Relaxed crystal structures

Ca4Al2N (I41/amd), relaxed in r2SCAN:
{"group": "I4_1/amd", "origin": 2, "cell": {"a": 4.829, "c": 28.691}, "sites": [["Ca", "8e", 0, 0.25, 0.1244], ["Ca", "8e", 0, 0.25, 0.7932], ["Al", "8e", 0, 0.25, 0.2801], ["N", "4a", 0, 0.75, 0.125]]}
